Relaxed structures from a DFT study of interstitial Cu at the antiphase boundary on (110) in GaAs (F-43m); after sliding sideways from the ideal structure

They can include metastable forms, forms that only their symmetry keeps from distorting, and reference structures, such as a clean host or a free molecule. Many lattices were held, and may come from another functional. Learned potentials proposed many of the starting structures, and made any amorphous part.

A periodic cell with the fault and a point defect at one site (108 As, 1 Cu and 108 Ga atoms, charge +1), relaxed in r2SCAN:
217
Lattice="0 11.3437 0 -12.0318 0 0 0 0 36.1827" pbc="T T T"
As -12.029 4.412 0.948
As -8.019 4.412 0.948
As -4.008 4.412 0.948
As -12.029 10.084 0.948
As -8.019 10.084 0.948
As -4.008 10.084 0.948
Ga -10.024 2.997 0.959
Ga -6.013 2.997 0.959
Ga -2.003 2.997 0.959
Ga -10.024 8.669 0.959
Ga -6.013 8.669 0.959
Ga -2.003 8.669 0.959
Ga -12.03 0.16 2.941
Ga -8.02 0.16 2.941
Ga -4.009 0.16 2.941
Ga -12.03 5.832 2.941
Ga -8.019 5.832 2.942
Ga -4.009 5.832 2.941
As -10.025 1.575 2.971
As -6.014 1.575 2.971
As -2.004 1.575 2.971
As -10.025 7.247 2.971
As -6.014 7.247 2.971
As -2.004 7.247 2.971
As -8.02 4.426 4.944
As -4.01 4.426 4.944
As 0.001 4.426 4.944
As -8.02 10.098 4.944
As -4.01 10.098 4.944
As 0.001 10.097 4.942
Ga -10.025 3.017 4.965
Ga -6.015 3.017 4.965
Ga -2.004 3.017 4.965
Ga -10.025 8.689 4.965
Ga -6.015 8.689 4.965
Ga -2.005 8.689 4.965
As -10.026 1.493 6.934
As -6.016 1.493 6.934
As -2.007 1.493 6.934
As -10.027 7.165 6.934
As -6.016 7.166 6.934
As -2.006 7.165 6.934
Ga -8.021 0.039 7.036
Ga -4.011 0.039 7.036
Ga -0.001 0.041 7.032
Ga -8.021 5.712 7.036
Ga -4.011 5.712 7.036
Ga 0 5.712 7.035
Ga -8.021 4.209 8.924
Ga -4.014 4.209 8.924
Ga -0.002 4.209 8.924
Ga -8.022 9.88 8.924
Ga -4.013 9.88 8.925
Ga -0.002 9.877 8.918
As -10.028 2.755 9.035
As -6.018 2.753 9.035
As -2.008 2.756 9.034
As -10.028 8.425 9.036
As -6.018 8.425 9.037
As -2.008 8.425 9.036
Ga -10.022 1.236 10.994
Ga -6.019 1.234 10.996
Ga -2.016 1.236 10.994
As -8.021 5.491 11.027
As -4.017 5.491 11.027
As -0.004 5.495 11.025
Ga -10.026 6.899 10.992
Ga -6.019 6.906 10.997
Ga -2.013 6.899 10.993
As -8.023 11.166 11.026
As -4.015 11.166 11.027
As -0.003 11.178 11.014
As -10.032 2.683 12.996
As -6.02 2.673 13.003
As -2.008 2.683 12.997
Ga -8.02 4.093 13.026
Ga -4.019 4.093 13.026
Ga -0.004 4.098 13.023
As -10.017 8.337 13.004
As -6.02 8.349 13.002
As -2.023 8.337 13.005
Ga -0.004 9.713 12.952
Ga -8.021 9.769 13.024
Ga -4.019 9.77 13.025
Ga -9.999 1.26 14.989
Ga -6.02 1.261 15.011
Ga -2.039 1.26 14.989
As -8.024 5.521 15.024
As -4.017 5.52 15.024
As -0.004 5.514 15.026
Ga -10.033 6.933 15.024
Ga -6.02 6.945 15.017
Ga -2.007 6.933 15.025
As -8.016 11.174 15.038
As -4.023 11.174 15.039
As -0.004 11.152 14.992
Cu 0 1.25 17.024
As -9.992 2.701 17.042
As -6.019 2.659 17.042
As -2.044 2.699 17.043
Ga -0.003 4.139 17.043
Ga -7.96 4.152 17.042
Ga -4.077 4.15 17.042
As -10.019 8.344 17.041
As -6.02 8.345 17.042
As -2.021 8.344 17.041
Ga -0.004 9.729 17.04
Ga -8.018 9.768 17.043
Ga -4.021 9.768 17.043
As -8.015 11.175 19.046
As -4.022 11.176 19.046
Ga -9.998 1.262 19.094
Ga -6.019 1.262 19.074
Ga -2.038 1.262 19.094
As -8.023 5.521 19.06
As -4.015 5.521 19.06
As -0.003 5.516 19.059
Ga -10.032 6.935 19.06
Ga -6.019 6.945 19.068
Ga -2.006 6.935 19.06
As -0.002 11.159 19.084
As -10.029 2.685 21.088
As -6.018 2.675 21.081
As -2.006 2.685 21.088
Ga -8.018 4.095 21.059
Ga -4.017 4.095 21.059
Ga -0.002 4.1 21.062
As -10.016 8.339 21.079
As -2.02 8.339 21.079
As -6.018 8.35 21.083
Ga -0.002 9.718 21.124
Ga -8.019 9.771 21.06
Ga -4.017 9.771 21.06
Ga -10.02 1.237 23.091
Ga -6.017 1.236 23.089
Ga -2.013 1.237 23.091
As -8.019 5.494 23.058
As -4.014 5.494 23.058
As -0.001 5.497 23.06
Ga -10.024 6.902 23.092
Ga -6.017 6.907 23.088
Ga -2.009 6.901 23.092
As -8.02 11.168 23.059
As -4.013 11.168 23.058
As -0.001 11.178 23.068
As -6.015 2.755 25.05
As -10.025 8.427 25.048
As -6.015 8.427 25.048
As -2.005 8.427 25.048
As -10.025 2.756 25.05
As -2.005 2.756 25.05
Ga -8.019 4.21 25.161
Ga -4.011 4.21 25.161
Ga 0.001 4.21 25.162
Ga -8.02 9.882 25.161
Ga -4.011 9.882 25.161
Ga 0.001 9.879 25.165
Ga -8.019 0.04 27.05
Ga -4.009 0.04 27.05
Ga -8.019 5.713 27.05
Ga -4.009 5.713 27.049
Ga -12.03 0.042 27.052
Ga -12.03 5.713 27.05
As -10.024 1.494 27.151
As -6.014 1.494 27.151
As -2.004 1.494 27.151
As -10.024 7.166 27.151
As -6.014 7.167 27.15
As -2.004 7.166 27.15
Ga -10.023 3.018 29.12
Ga -6.012 3.017 29.12
Ga -2.002 3.018 29.12
As -12.028 4.426 29.141
As -8.018 4.426 29.141
As -4.007 4.427 29.141
Ga -10.023 8.689 29.119
Ga -6.013 8.689 29.119
Ga -2.002 8.689 29.119
As -12.028 10.098 29.142
As -8.018 10.098 29.141
As -4.007 10.098 29.141
Ga -12.028 0.16 31.144
Ga -8.017 0.16 31.144
Ga -4.007 0.16 31.144
As -10.022 1.575 31.114
As -6.012 1.575 31.114
As -2.001 1.575 31.114
Ga -12.028 5.832 31.144
Ga -8.017 5.832 31.144
Ga -4.007 5.832 31.144
As -10.022 7.247 31.113
As -6.012 7.247 31.113
As -2.001 7.247 31.113
Ga -10.022 2.997 33.126
Ga -6.012 2.997 33.126
Ga -2.001 2.997 33.126
As -12.027 4.412 33.137
As -8.017 4.412 33.137
As -4.006 4.412 33.137
Ga -10.022 8.668 33.126
Ga -6.012 8.668 33.126
Ga -2.001 8.668 33.126
As -12.027 10.084 33.137
As -8.017 10.084 33.137
As -4.006 10.084 33.137
Ga -12.028 0.161 35.133
Ga -8.018 0.161 35.134
Ga -4.007 0.161 35.134
As -10.023 1.577 35.134
As -6.012 1.577 35.133
As -2.002 1.577 35.134
Ga -12.028 5.833 35.134
Ga -8.018 5.833 35.134
Ga -4.007 5.833 35.134
As -10.023 7.249 35.134
As -6.012 7.249 35.134
As -2.002 7.249 35.134

A periodic cell with the fault and a point defect at one site (108 As, 1 Cu and 108 Ga atoms, charge +1), relaxed in r2SCAN:
217
Lattice="0 11.3437 0 -12.0318 0 0 0 0 36.1827" pbc="T T T"
Cu -10.028 5.293 0.191
Ga -5.949 2.916 0.942
Ga -2.074 2.916 0.942
Ga -10.027 2.9 1.005
As -7.947 4.395 0.993
As -4.012 4.42 0.952
As -0.076 4.396 0.993
Ga -10.028 8.697 0.982
Ga -6.014 8.678 0.989
Ga -2.011 8.678 0.99
As -8.017 10.097 0.961
As -4.013 10.096 0.96
As -0.008 10.096 0.961
Ga -8.014 0.154 2.971
Ga -4.012 0.154 2.972
Ga -0.01 0.154 2.971
As -10.028 1.564 3.033
As -6.015 1.577 2.996
As -2.009 1.577 2.996
Ga -8.004 5.842 2.994
Ga -4.012 5.828 2.972
Ga -0.019 5.842 2.994
As -10.028 7.246 2.976
As -6.007 7.259 2.995
As -2.017 7.259 2.995
Ga -10.027 3.034 5.019
Ga -6.014 3.024 5.001
Ga -2.009 3.025 5.001
As -8.019 4.434 4.981
As -4.012 4.434 4.971
As -0.004 4.434 4.981
Ga -10.028 8.69 4.996
Ga -6.013 8.694 5.006
Ga -2.011 8.693 5.006
As -8.021 10.099 4.969
As -4.012 10.106 4.974
As -0.003 10.099 4.968
As -10.027 1.501 6.965
As -6.017 1.501 6.958
As -2.006 1.501 6.958
As -10.027 7.173 6.959
As -6.016 7.175 6.964
As -2.007 7.175 6.964
Ga -8.022 0.046 7.07
Ga -4.011 0.049 7.074
Ga -0.001 0.046 7.07
Ga -8.021 5.723 7.081
Ga -4.012 5.72 7.074
Ga -0.002 5.723 7.081
Ga -8.022 4.217 8.965
Ga -4.011 4.216 8.96
Ga -0.001 4.217 8.965
Ga -8.021 9.89 8.961
Ga -4.011 9.891 8.962
Ga -0.001 9.89 8.961
As -10.027 2.763 9.065
As -6.017 2.763 9.06
As -2.005 2.763 9.06
As -10.027 8.436 9.06
As -6.016 8.437 9.064
As -2.006 8.437 9.064
Ga -10.027 1.24 11.033
Ga -6.017 1.241 11.03
Ga -2.006 1.241 11.03
Ga -10.027 6.913 11.03
Ga -6.016 6.913 11.032
Ga -2.007 6.913 11.032
As -8.022 5.505 11.054
As -4.011 5.503 11.051
As -0.001 5.505 11.054
As -8.022 11.176 11.051
As -4.011 11.177 11.053
As -0.001 11.176 11.051
As -10.027 2.684 13.025
As -6.017 2.683 13.023
As -2.006 2.684 13.023
As -10.027 8.355 13.023
As -6.017 8.355 13.024
As -2.006 8.355 13.024
Ga -8.022 4.098 13.055
Ga -4.012 4.098 13.053
Ga -0.001 4.099 13.055
Ga -8.022 9.77 13.054
Ga -4.012 9.771 13.055
Ga -0.001 9.77 13.054
Ga -10.028 1.261 15.037
Ga -6.017 1.262 15.035
Ga -2.006 1.262 15.035
As -8.022 5.518 15.047
As -4.012 5.518 15.046
As -0.001 5.518 15.047
Ga -10.028 6.934 15.035
Ga -6.017 6.933 15.036
Ga -2.007 6.934 15.036
As -8.022 11.19 15.046
As -4.012 11.19 15.047
As -0.001 11.19 15.046
As -10.027 2.681 17.044
As -6.017 2.682 17.042
As -2.006 2.682 17.042
Ga -8.022 4.097 17.044
Ga -4.011 4.098 17.044
Ga -0.001 4.097 17.044
As -10.027 8.354 17.042
As -6.017 8.353 17.043
As -2.006 8.354 17.043
Ga -8.022 9.769 17.044
Ga -4.011 9.769 17.044
Ga -0.001 9.769 17.044
As -8.022 5.518 19.04
As -4.011 5.518 19.04
As -0.001 5.518 19.04
Ga -10.027 6.933 19.05
As -8.021 11.189 19.04
As -4.011 11.19 19.04
As -0.001 11.19 19.04
Ga -10.027 1.261 19.051
Ga -6.016 1.261 19.05
Ga -2.006 1.261 19.05
Ga -6.017 6.933 19.051
Ga -2.006 6.933 19.051
Ga -8.022 4.097 21.033
Ga -4.011 4.098 21.033
Ga 0 4.097 21.033
Ga -8.021 9.769 21.034
Ga -4.011 9.769 21.034
Ga -0.001 9.77 21.034
As -10.027 2.682 21.063
As -6.016 2.682 21.062
As -2.006 2.683 21.062
As -10.027 8.355 21.061
As -6.016 8.354 21.063
As -2.006 8.354 21.063
As -8.021 5.502 23.035
As -4.011 5.502 23.036
As 0 5.502 23.035
As -8.021 11.175 23.036
As -4.011 11.174 23.035
As -0.001 11.175 23.036
Ga -10.027 1.239 23.059
Ga -6.016 1.24 23.057
Ga -2.006 1.24 23.056
Ga -10.027 6.911 23.054
Ga -6.016 6.911 23.057
Ga -2.005 6.911 23.057
As -10.026 2.762 25.028
As -6.015 2.763 25.025
As -2.005 2.763 25.025
As -10.026 8.435 25.02
As -6.015 8.434 25.025
As -2.005 8.434 25.025
Ga -8.02 4.216 25.127
Ga -4.01 4.217 25.128
Ga 0 4.216 25.126
Ga -8.02 9.888 25.127
Ga -4.01 9.887 25.126
Ga 0 9.888 25.126
Ga -8.02 0.048 27.015
Ga -4.01 0.046 27.013
Ga 0.001 0.047 27.015
Ga -8.019 5.721 27.013
Ga -4.01 5.721 27.016
Ga 0 5.721 27.013
As -10.026 1.501 27.129
As -6.014 1.501 27.124
As -2.005 1.501 27.124
As -10.026 7.174 27.119
As -6.015 7.175 27.128
As -2.004 7.175 27.127
Ga -10.026 3.021 29.09
Ga -6.014 3.022 29.082
Ga -2.007 3.022 29.082
As -8.02 4.428 29.111
As -4.01 4.433 29.115
As -0.001 4.429 29.111
Ga -10.026 8.701 29.07
Ga -6.016 8.698 29.086
Ga -2.004 8.698 29.086
As -8.021 10.109 29.119
As -4.01 10.105 29.115
As 0.001 10.109 29.119
Ga -8.021 0.171 31.115
Ga -4.011 0.164 31.11
Ga -0.001 0.171 31.115
As -10.027 1.589 31.105
As -6.014 1.583 31.089
As -2.008 1.582 31.088
Ga -8.011 5.829 31.104
Ga -4.011 5.833 31.112
Ga -0.011 5.829 31.104
As -10.027 7.232 31.059
As -6.014 7.251 31.091
As -2.007 7.251 31.09
Ga -10.027 8.699 33.004
Ga -10.027 3.003 33.12
Ga -6.009 2.994 33.097
Ga -2.014 2.994 33.097
As -8.015 4.414 33.113
As -4.011 4.418 33.12
As -0.009 4.414 33.113
Ga -6.013 8.669 33.093
Ga -2.01 8.669 33.093
As -8.016 10.089 33.118
As -4.011 10.085 33.11
As -0.007 10.089 33.118
Ga -12.029 0.144 35.129
Ga -8.027 0.144 35.129
Ga -4.012 0.133 35.118
As -10.028 1.569 35.128
As -6.015 1.556 35.099
As -2.008 1.556 35.099
Ga -4.012 5.821 35.122
Ga -7.934 5.855 35.079
Ga -0.088 5.855 35.079
As -10.027 7.332 35.098
As -5.983 7.288 35.138
As -2.04 7.288 35.139

A periodic cell with the fault and a point defect at one site (108 As, 1 Cu and 108 Ga atoms, charge +1), relaxed in r2SCAN:
217
Lattice="0 11.3437 0 -12.0318 0 0 0 0 36.1827" pbc="T T T"
As -0.037 4.34 0.948
Ga -10.016 2.965 0.962
Ga -6.032 2.992 0.962
Ga -2.112 2.962 0.965
As -8.037 4.428 0.951
As -4.046 4.439 0.951
Cu -10.768 6.368 0.963
Ga -5.987 8.652 0.963
Ga -1.991 8.66 0.963
Ga -9.984 8.766 0.965
As -7.967 10.108 0.951
As -3.994 10.084 0.951
As 0 10.102 0.952
Ga -8.012 0.166 2.965
Ga -4.016 0.153 2.956
Ga -0.001 0.174 2.953
As -10.02 1.575 2.987
As -6.013 1.586 2.983
As -2.014 1.581 2.99
Ga -7.99 5.824 2.975
Ga -4.013 5.832 2.97
Ga -0.05 5.809 3.042
As -6.005 7.259 2.988
As -2.014 7.26 2.991
As -9.985 7.281 3.055
Ga -10.006 3.008 4.995
Ga -6.008 3.016 4.995
Ga -2.017 3.016 5
As -12.023 4.403 5.001
As -8.012 4.429 4.972
As -4.01 4.436 4.969
Ga -6.019 8.69 5
Ga -2.025 8.696 5.003
As -8.017 10.113 4.968
As -4.023 10.111 4.966
As -0.036 10.133 4.966
Ga -10.056 8.768 5.07
As -10.028 1.501 6.963
As -6.017 1.506 6.961
As -2.015 1.506 6.966
As -10.032 7.177 6.967
As -6.018 7.176 6.961
As -2.013 7.178 6.961
Ga -4.017 0.046 7.073
Ga -8.019 0.051 7.077
Ga -0.01 0.058 7.08
Ga -8.02 5.722 7.07
Ga -4.015 5.719 7.073
Ga -0.008 5.727 7.082
Ga -8.029 4.222 8.962
Ga -4.018 4.222 8.964
Ga -0.007 4.22 8.968
Ga -8.023 9.891 8.964
Ga -4.016 9.89 8.963
Ga -0.006 9.892 8.964
As -10.032 2.767 9.062
As -6.022 2.768 9.062
As -2.013 2.768 9.065
As -10.031 8.44 9.068
As -6.02 8.436 9.064
As -2.01 8.437 9.064
Ga -10.033 1.244 11.033
Ga -6.022 1.245 11.032
Ga -2.013 1.244 11.034
Ga -10.032 6.914 11.037
Ga -6.022 6.915 11.034
Ga -2.012 6.915 11.034
As -8.027 5.506 11.053
As -4.017 5.507 11.054
As -0.006 5.507 11.056
As -8.027 11.179 11.053
As -4.018 11.179 11.052
As -0.007 11.18 11.053
As -10.033 2.686 13.026
As -6.022 2.686 13.026
As -2.012 2.686 13.027
As -10.033 8.359 13.027
As -6.022 8.359 13.026
As -2.012 8.359 13.026
Ga -8.027 4.101 13.056
Ga -4.017 4.101 13.057
Ga -0.007 4.101 13.058
Ga -8.027 9.774 13.056
Ga -4.017 9.774 13.056
Ga -0.007 9.774 13.056
Ga -10.033 1.264 15.039
Ga -6.022 1.264 15.039
Ga -2.012 1.264 15.039
As -8.028 5.521 15.049
As -4.017 5.521 15.049
As -0.006 5.521 15.049
Ga -10.033 6.936 15.039
Ga -6.022 6.936 15.038
Ga -2.012 6.937 15.039
As -8.027 11.193 15.049
As -4.017 11.192 15.049
As -0.006 11.193 15.049
As -10.032 2.684 17.045
As -6.021 2.684 17.045
As -2.011 2.684 17.046
Ga -8.027 4.099 17.046
Ga -4.016 4.1 17.047
Ga -0.006 4.1 17.046
As -10.032 8.356 17.045
As -6.022 8.355 17.045
As -2.011 8.356 17.045
Ga -8.027 9.771 17.046
Ga -4.017 9.771 17.046
Ga -0.006 9.771 17.046
As -8.025 5.519 19.042
As -4.014 5.52 19.042
As -0.004 5.52 19.042
As -8.025 11.192 19.042
As -4.015 11.191 19.042
As -0.004 11.192 19.042
Ga -10.03 1.263 19.054
Ga -6.02 1.263 19.054
Ga -2.01 1.263 19.054
Ga -10.03 6.935 19.053
Ga -6.02 6.935 19.054
Ga -2.009 6.935 19.054
Ga -8.022 4.1 21.037
Ga -4.011 4.1 21.037
Ga -0.001 4.1 21.036
Ga -8.022 9.771 21.036
Ga -4.012 9.771 21.036
Ga -0.001 9.772 21.036
As -10.027 2.685 21.065
As -6.017 2.684 21.065
As -2.006 2.684 21.065
As -10.027 8.356 21.064
As -6.017 8.356 21.064
As -2.006 8.356 21.064
As -12.03 5.505 23.037
As -8.02 5.505 23.038
As -4.009 5.505 23.038
As -12.03 11.177 23.037
As -8.02 11.177 23.037
As -4.009 11.176 23.037
Ga -10.025 1.242 23.06
Ga -6.014 1.242 23.06
Ga -2.004 1.242 23.06
Ga -10.025 6.914 23.06
Ga -6.014 6.914 23.06
Ga -2.004 6.914 23.06
As -10.023 2.764 25.027
As -6.012 2.764 25.027
As -2.002 2.764 25.027
As -10.023 8.438 25.026
As -6.013 8.437 25.027
As -2.002 8.438 25.027
Ga -12.029 4.218 25.128
Ga -8.018 4.218 25.129
Ga -4.007 4.218 25.129
Ga -12.029 9.891 25.13
Ga -8.018 9.891 25.129
Ga -4.008 9.891 25.13
Ga -4.007 0.05 27.018
Ga -12.028 0.051 27.018
Ga -8.017 0.05 27.017
Ga -12.028 5.722 27.015
Ga -8.017 5.721 27.017
Ga -4.007 5.722 27.016
As -10.022 1.504 27.129
As -6.012 1.505 27.129
As -2.002 1.504 27.128
As -10.023 7.175 27.125
As -6.012 7.174 27.127
As -2.002 7.175 27.127
Ga -10.022 3.026 29.089
Ga -6.013 3.026 29.089
Ga -2.005 3.027 29.086
As -12.029 4.434 29.114
As -8.018 4.436 29.118
As -4.008 4.436 29.116
Ga -10.022 8.699 29.082
Ga -6.011 8.694 29.087
Ga -2.001 8.697 29.087
As -12.028 10.107 29.118
As -8.015 10.104 29.116
As -4.007 10.104 29.116
Ga -8.013 0.166 31.11
Ga -4.01 0.161 31.113
Ga -0.003 0.175 31.107
As -10.02 1.579 31.091
As -6.01 1.581 31.092
As -2.009 1.584 31.09
Ga -8.012 5.836 31.117
Ga -4.008 5.834 31.115
Ga -0.002 5.84 31.105
As -10.024 7.251 31.087
As -6.011 7.253 31.093
As -2.005 7.254 31.093
Ga -10.051 8.743 33.031
Ga -10.003 2.984 33.104
Ga -6.004 2.99 33.104
Ga -2.012 2.992 33.101
As -12.019 4.386 33.088
As -8.007 4.409 33.115
As -4.006 4.417 33.119
Ga -6.014 8.664 33.101
Ga -2.019 8.67 33.099
As -8.012 10.094 33.12
As -4.017 10.092 33.121
As -0.031 10.113 33.122
Ga -0.046 5.806 35.043
Ga -12.031 0.172 35.13
Ga -8.011 0.164 35.117
Ga -4.012 0.152 35.126
As -10.018 1.574 35.123
As -6.011 1.584 35.128
As -2.011 1.581 35.123
Ga -7.988 5.821 35.107
Ga -4.01 5.83 35.113
As -9.985 7.277 35.058
As -6.004 7.257 35.123
As -2.011 7.258 35.121

A periodic cell with the fault and a point defect at one site (108 As, 1 Cu and 108 Ga atoms, charge +1), relaxed in r2SCAN:
217
Lattice="0 11.3437 0 -12.0318 0 0 0 0 36.1827" pbc="T T T"
Ga -10.016 2.996 0.931
Ga -6.016 2.998 0.942
Ga -2.016 2.995 0.931
As -8.019 4.417 0.936
As -4.013 4.417 0.936
As 0 4.397 0.909
Ga -10.028 8.676 0.946
Ga -6.016 8.674 0.939
Ga -2.005 8.676 0.946
As -8.021 10.089 0.935
As -4.012 10.089 0.935
As 0 10.096 0.946
Ga -8.013 0.157 2.928
Ga -4.02 0.157 2.928
Ga -0.001 0.165 2.945
Ga -8.018 5.84 2.921
Ga -4.015 5.839 2.922
Ga -0.001 5.852 2.851
As -10.018 1.577 2.953
As -6.017 1.583 2.966
As -2.015 1.577 2.954
As -10.025 7.253 2.966
As -6.016 7.256 2.957
As -2.008 7.253 2.966
Ga -9.934 3.046 4.914
Ga -2.098 3.047 4.914
As 0 4.488 4.927
As -8.023 10.086 4.928
As -4.011 10.086 4.928
As -0.001 10.099 4.948
Ga -6.017 3.014 4.963
As -7.986 4.476 4.958
As -4.046 4.475 4.958
Ga -10.032 8.678 4.977
Ga -6.016 8.672 4.966
Ga -2.001 8.678 4.977
Cu 0 2.363 6.152
As -6.016 1.51 6.944
As -9.952 1.494 6.994
As -2.08 1.494 6.993
As -10.027 7.177 6.959
As -6.016 7.182 6.959
As -2.007 7.177 6.96
Ga -7.951 11.308 7.043
Ga -4.081 11.308 7.043
Ga -8.019 5.725 7.083
Ga -4.014 5.725 7.083
Ga -0.001 5.724 7.073
Ga 0 11.313 7.086
Ga -8.012 4.223 8.971
Ga -4.021 4.223 8.971
Ga 0 4.211 8.966
Ga -8.023 9.878 8.987
Ga -4.009 9.879 8.987
Ga 0 9.877 9.014
As -10.012 2.765 9.096
As -6.017 2.753 9.062
As -2.02 2.765 9.095
As -10.026 8.428 9.069
As -6.016 8.427 9.072
As -2.007 8.428 9.069
Ga -6.016 1.241 11.042
Ga -10.025 6.908 11.045
Ga -2.008 6.908 11.045
Ga -10.022 1.24 11.061
Ga -2.011 1.24 11.061
As -8.018 5.502 11.065
As -4.014 5.502 11.065
As 0 5.499 11.057
Ga -6.016 6.912 11.051
As -8.02 11.174 11.066
As -4.012 11.174 11.066
As 0 11.182 11.079
As -10.025 2.684 13.046
As -6.016 2.681 13.035
As -2.007 2.684 13.046
As -10.026 8.351 13.036
As -6.015 8.354 13.04
As -2.005 8.35 13.036
Ga -8.019 4.098 13.071
Ga -4.012 4.098 13.072
Ga 0 4.097 13.068
Ga -8.021 9.766 13.071
Ga -4.01 9.766 13.071
Ga 0 9.764 13.076
Ga -10.026 1.258 15.059
Ga -6.015 1.259 15.051
Ga -2.004 1.259 15.059
As -8.02 5.516 15.062
As -4.011 5.516 15.062
As 0.001 5.516 15.059
Ga -10.026 6.93 15.054
Ga -6.015 6.931 15.056
Ga -2.005 6.93 15.054
As -8.021 11.187 15.059
As -4.01 11.187 15.059
As 0.001 11.187 15.063
As -10.026 2.678 17.06
As -6.015 2.677 17.055
As -2.005 2.678 17.06
Ga -8.02 4.094 17.061
Ga -4.01 4.094 17.062
Ga 0 4.094 17.06
As -10.026 8.35 17.057
As -2.005 8.35 17.057
As -6.015 8.351 17.058
Ga -8.021 9.766 17.06
Ga -4.01 9.766 17.06
Ga 0.001 9.765 17.063
Ga -10.027 1.258 19.071
Ga -6.016 1.258 19.068
Ga -2.006 1.258 19.071
As -8.021 5.515 19.053
As -4.011 5.515 19.053
As 0 5.515 19.052
Ga -10.027 6.93 19.069
Ga -6.016 6.93 19.07
Ga -2.006 6.93 19.069
As -8.022 11.187 19.052
As -4.011 11.187 19.053
As 0 11.186 19.054
As -10.028 2.68 21.077
As -6.017 2.68 21.075
As -2.007 2.68 21.077
Ga -8.022 4.095 21.051
Ga -4.012 4.095 21.051
Ga -0.001 4.095 21.05
As -10.027 8.352 21.076
As -6.017 8.352 21.076
As -2.006 8.352 21.076
Ga -8.022 9.767 21.05
Ga -4.012 9.767 21.05
Ga -0.001 9.767 21.052
As -8.023 5.501 23.049
As -4.012 5.501 23.049
As -0.002 5.502 23.048
As -8.023 11.173 23.048
As -4.012 11.173 23.048
As -0.001 11.173 23.049
Ga -10.028 1.238 23.075
Ga -6.017 1.238 23.074
Ga -2.006 1.238 23.075
Ga -10.028 6.91 23.074
Ga -6.017 6.91 23.074
Ga -2.007 6.91 23.074
As -10.028 2.762 25.038
As -6.017 2.762 25.037
As -2.007 2.762 25.038
As -10.028 8.433 25.038
As -6.017 8.433 25.038
As -2.007 8.433 25.038
Ga -8.023 4.215 25.143
Ga -4.012 4.215 25.143
Ga -0.002 4.216 25.142
Ga -8.022 9.887 25.142
Ga -4.012 9.887 25.142
Ga -0.001 9.887 25.144
Ga -8.023 0.047 27.03
Ga -4.012 0.047 27.03
Ga -0.002 0.047 27.031
Ga -8.023 5.719 27.031
Ga -4.012 5.719 27.031
Ga -0.001 5.72 27.029
As -10.028 1.501 27.138
As -6.018 1.501 27.138
As -2.007 1.501 27.138
As -10.028 7.173 27.139
As -6.018 7.173 27.138
As -2.007 7.173 27.139
Ga -10.028 3.024 29.099
Ga -6.017 3.024 29.1
Ga -2.007 3.024 29.098
As -8.023 4.433 29.127
As -4.012 4.433 29.127
As -0.001 4.433 29.125
Ga -10.028 8.697 29.1
Ga -6.017 8.696 29.099
Ga -2.007 8.697 29.1
As -8.022 10.105 29.126
As -4.012 10.105 29.126
As -0.001 10.105 29.129
Ga -8.021 0.167 31.123
Ga -4.012 0.167 31.123
Ga -0.001 0.167 31.125
As -10.027 1.582 31.099
As -6.017 1.583 31.101
As -2.007 1.582 31.099
Ga -8.022 5.838 31.123
Ga -4.011 5.839 31.123
Ga -0.001 5.84 31.119
As -10.027 7.254 31.101
As -6.017 7.253 31.1
As -2.006 7.255 31.101
Ga -10.026 3.003 33.103
Ga -6.016 3.003 33.108
Ga -2.007 3.003 33.103
As -8.021 4.419 33.124
As -4.011 4.419 33.124
As 0 4.417 33.116
Ga -10.027 8.675 33.108
Ga -6.016 8.673 33.105
Ga -2.006 8.675 33.108
As -8.02 10.088 33.122
As -4.012 10.088 33.122
As 0 10.09 33.126
Ga -8.02 0.163 35.112
Ga -4.012 0.163 35.112
Ga 0 0.165 35.118
As -10.025 1.579 35.115
As -6.016 1.581 35.122
As -2.007 1.579 35.115
Ga -8.021 5.839 35.115
Ga -4.01 5.839 35.115
Ga 0 5.841 35.102
As -10.027 7.256 35.124
As -6.016 7.254 35.121
As -2.005 7.257 35.124
